Relaxed structures: Sc2Rh3Sn2

In Sc2Rh3Sn2, one Sn atom in 8 (11-fold site) was replaced by Si or Bi. All runs used one cell of 28 atoms, in which the atoms and the lattice relaxed.

Sc2Rh3Sn2 (R3m), relaxed in r2SCAN:
{"group": "R3m", "cell": {"a": 4.493, "c": 21.847}, "sites": [["Rh", "3a", 0, 0, 0.1279], ["Rh", "3a", 0, 0, 0.3826], ["Rh", "3a", 0, 0, 0.875], ["Sc", "3a", 0, 0, 0.5091], ["Sc", "3a", 0, 0, 0.9997], ["Sn", "3a", 0, 0, 0.2563], ["Sn", "3a", 0, 0, 0.7496]]}

Sc2Rh3Sn2 (R3m), relaxed in PBEsol:
{"group": "R3m", "cell": {"a": 4.469, "c": 21.678}, "sites": [["Rh", "3a", 0, 0, 0.1279], ["Rh", "3a", 0, 0, 0.3828], ["Rh", "3a", 0, 0, 0.8748], ["Sc", "3a", 0, 0, 0.5094], ["Sc", "3a", 0, 0, 0.9996], ["Sn", "3a", 0, 0, 0.2565], ["Sn", "3a", 0, 0, 0.7492]]}

Sc2Rh3Sn2 (R3m), relaxed in r2SCAN+SOC:
{"group": "R3m", "cell": {"a": 4.493, "c": 21.845}, "sites": [["Rh", "3a", 0, 0, 0.1278], ["Rh", "3a", 0, 0, 0.3827], ["Rh", "3a", 0, 0, 0.875], ["Sc", "3a", 0, 0, 0.5092], ["Sc", "3a", 0, 0, 0.9996], ["Sn", "3a", 0, 0, 0.2563], ["Sn", "3a", 0, 0, 0.7496]]}

Sc2Rh3Sn2 (R3m), relaxed in HSE06:
{"group": "R3m", "cell": {"a": 4.481, "c": 21.797}, "sites": [["Rh", "3a", 0, 0, 0.1278], ["Rh", "3a", 0, 0, 0.383], ["Rh", "3a", 0, 0, 0.8745], ["Sc", "3a", 0, 0, 0.5094], ["Sc", "3a", 0, 0, 0.9996], ["Sn", "3a", 0, 0, 0.2563], ["Sn", "3a", 0, 0, 0.7495]]}

Si substituting for Sn (11-fold site) in Sc2Rh3Sn2 (R3m), 1 in 8, relaxed in r2SCAN:
{"group": "R3m", "cell": {"a": 8.959, "c": 21.643}, "sites": [["Rh", "3a", 0, 0, 0.1317], ["Rh", "3a", 0, 0, 0.3781], ["Rh", "3a", 0, 0, 0.875], ["Rh", "9b", 0.0008, 0.5004, 0.1279], ["Rh", "9b", 0.01, 0.505, 0.8761], ["Rh", "9b", 0.167, 0.334, 0.7164], ["Sc", "3a", 0, 0, 0.508], ["Sc", "3a", 0, 0, 0.9998], ["Sc", "9b", 0.012, 0.506, 0.9978], ["Sc", "9b", 0.1671, 0.3343, 0.8447], ["Si", "3a", 0, 0, 0.2514], ["Sn", "3a", 0, 0, 0.7476], ["Sn", "9b", 0.0011, 0.5005, 0.7499], ["Sn", "9b", 0.003, 0.5015, 0.2568]]}

Si substituting for Sn (11-fold site) in Sc2Rh3Sn2 (R3m), 1 in 8, relaxed in PBEsol:
{"group": "R3m", "cell": {"a": 8.912, "c": 21.469}, "sites": [["Rh", "3a", 0, 0, 0.1318], ["Rh", "3a", 0, 0, 0.3778], ["Rh", "3a", 0, 0, 0.8749], ["Rh", "9b", 0.0007, 0.5004, 0.1279], ["Rh", "9b", 0.0097, 0.5048, 0.8759], ["Rh", "9b", 0.167, 0.334, 0.7167], ["Sc", "3a", 0, 0, 0.5081], ["Sc", "3a", 0, 0, 0.9999], ["Sc", "9b", 0.0113, 0.5056, 0.9978], ["Sc", "9b", 0.1671, 0.3341, 0.845], ["Si", "3a", 0, 0, 0.252], ["Sn", "3a", 0, 0, 0.7472], ["Sn", "9b", 0.0008, 0.5004, 0.7495], ["Sn", "9b", 0.0031, 0.5015, 0.257]]}

Si substituting for Sn (11-fold site) in Sc2Rh3Sn2 (R3m), 1 in 8, relaxed in r2SCAN+SOC:
{"group": "R3m", "cell": {"a": 8.958, "c": 21.642}, "sites": [["Rh", "3a", 0, 0, 0.1316], ["Rh", "3a", 0, 0, 0.3782], ["Rh", "3a", 0, 0, 0.875], ["Rh", "9b", 0.0008, 0.5004, 0.1279], ["Rh", "9b", 0.0099, 0.505, 0.8761], ["Rh", "9b", 0.167, 0.334, 0.7164], ["Sc", "3a", 0, 0, 0.5081], ["Sc", "3a", 0, 0, 0.9998], ["Sc", "9b", 0.012, 0.506, 0.9977], ["Sc", "9b", 0.1671, 0.3343, 0.8448], ["Si", "3a", 0, 0, 0.2514], ["Sn", "3a", 0, 0, 0.7476], ["Sn", "9b", 0.0011, 0.5005, 0.7499], ["Sn", "9b", 0.003, 0.5015, 0.2568]]}

Si substituting for Sn (11-fold site) in Sc2Rh3Sn2 (R3m), 1 in 8, relaxed in HSE06:
{"group": "R3m", "cell": {"a": 8.934, "c": 21.595}, "sites": [["Rh", "3a", 0, 0, 0.1314], ["Rh", "3a", 0, 0, 0.3792], ["Rh", "3a", 0, 0, 0.8745], ["Rh", "9b", 0.0008, 0.5004, 0.1279], ["Rh", "9b", 0.0094, 0.5047, 0.8757], ["Rh", "9b", 0.1671, 0.3341, 0.7167], ["Sc", "3a", 0, 0, 0.5083], ["Sc", "3a", 0, 0, 0.9996], ["Sc", "9b", 0.0127, 0.5064, 0.9977], ["Sc", "9b", 0.1671, 0.3343, 0.845], ["Si", "3a", 0, 0, 0.2513], ["Sn", "3a", 0, 0, 0.7472], ["Sn", "9b", 0.0014, 0.5007, 0.7498], ["Sn", "9b", 0.0032, 0.5016, 0.257]]}

Bi substituting for Sn (11-fold site) in Sc2Rh3Sn2 (R3m), 1 in 8, relaxed in r2SCAN:
{"group": "R3m", "cell": {"a": 8.996, "c": 21.925}, "sites": [["Bi", "3a", 0, 0, 0.2576], ["Rh", "3a", 0, 0, 0.1253], ["Rh", "3a", 0, 0, 0.3849], ["Rh", "3a", 0, 0, 0.8747], ["Rh", "9b", 0.0007, 0.5003, 0.3823], ["Rh", "9b", 0.1668, 0.3337, 0.4616], ["Rh", "9b", 0.1675, 0.3351, 0.208], ["Sc", "3a", 0, 0, 0.5094], ["Sc", "3a", 0, 0, 0.9995], ["Sc", "9b", 0.0006, 0.5003, 0.5081], ["Sc", "9b", 0.1693, 0.3386, 0.3339], ["Sn", "3a", 0, 0, 0.7502], ["Sn", "9b", 0.1668, 0.3337, 0.083], ["Sn", "9b", 0.1672, 0.3344, 0.5895]]}

Bi substituting for Sn (11-fold site) in Sc2Rh3Sn2 (R3m), 1 in 8, relaxed in PBEsol:
{"group": "R3m", "cell": {"a": 8.945, "c": 21.762}, "sites": [["Bi", "3a", 0, 0, 0.2577], ["Rh", "3a", 0, 0, 0.1254], ["Rh", "3a", 0, 0, 0.3851], ["Rh", "3a", 0, 0, 0.8746], ["Rh", "9b", 0.0006, 0.5003, 0.3826], ["Rh", "9b", 0.1668, 0.3335, 0.4616], ["Rh", "9b", 0.1675, 0.3349, 0.2079], ["Sc", "3a", 0, 0, 0.5097], ["Sc", "3a", 0, 0, 0.9995], ["Sc", "9b", 0.0007, 0.5003, 0.5083], ["Sc", "9b", 0.1692, 0.3384, 0.3339], ["Sn", "3a", 0, 0, 0.7498], ["Sn", "9b", 0.1668, 0.3336, 0.0826], ["Sn", "9b", 0.1672, 0.3343, 0.5897]]}

Bi substituting for Sn (11-fold site) in Sc2Rh3Sn2 (R3m), 1 in 8, relaxed in r2SCAN+SOC:
{"group": "R3m", "cell": {"a": 8.995, "c": 21.92}, "sites": [["Bi", "3a", 0, 0, 0.2577], ["Rh", "3a", 0, 0, 0.1252], ["Rh", "3a", 0, 0, 0.3851], ["Rh", "3a", 0, 0, 0.8747], ["Rh", "9b", 0.0007, 0.5004, 0.3823], ["Rh", "9b", 0.1669, 0.3338, 0.4615], ["Rh", "9b", 0.1677, 0.3353, 0.208], ["Sc", "3a", 0, 0, 0.5095], ["Sc", "3a", 0, 0, 0.9995], ["Sc", "9b", 0.0005, 0.5003, 0.5081], ["Sc", "9b", 0.1693, 0.3385, 0.3339], ["Sn", "3a", 0, 0, 0.7502], ["Sn", "9b", 0.1668, 0.3336, 0.0829], ["Sn", "9b", 0.1672, 0.3344, 0.5895]]}

Bi substituting for Sn (11-fold site) in Sc2Rh3Sn2 (R3m), 1 in 8, relaxed in HSE06:
{"group": "R3m", "cell": {"a": 8.97, "c": 21.861}, "sites": [["Bi", "3a", 0, 0, 0.2576], ["Rh", "3a", 0, 0, 0.1254], ["Rh", "3a", 0, 0, 0.3849], ["Rh", "3a", 0, 0, 0.8743], ["Rh", "9b", 0.0007, 0.5003, 0.3827], ["Rh", "9b", 0.1668, 0.3337, 0.4616], ["Rh", "9b", 0.1672, 0.3344, 0.2077], ["Sc", "3a", 0, 0, 0.5095], ["Sc", "3a", 0, 0, 0.9995], ["Sc", "9b", 0.0007, 0.5004, 0.5083], ["Sc", "9b", 0.1693, 0.3386, 0.3338], ["Sn", "3a", 0, 0, 0.7501], ["Sn", "9b", 0.1669, 0.3337, 0.0829], ["Sn", "9b", 0.1672, 0.3343, 0.5895]]}
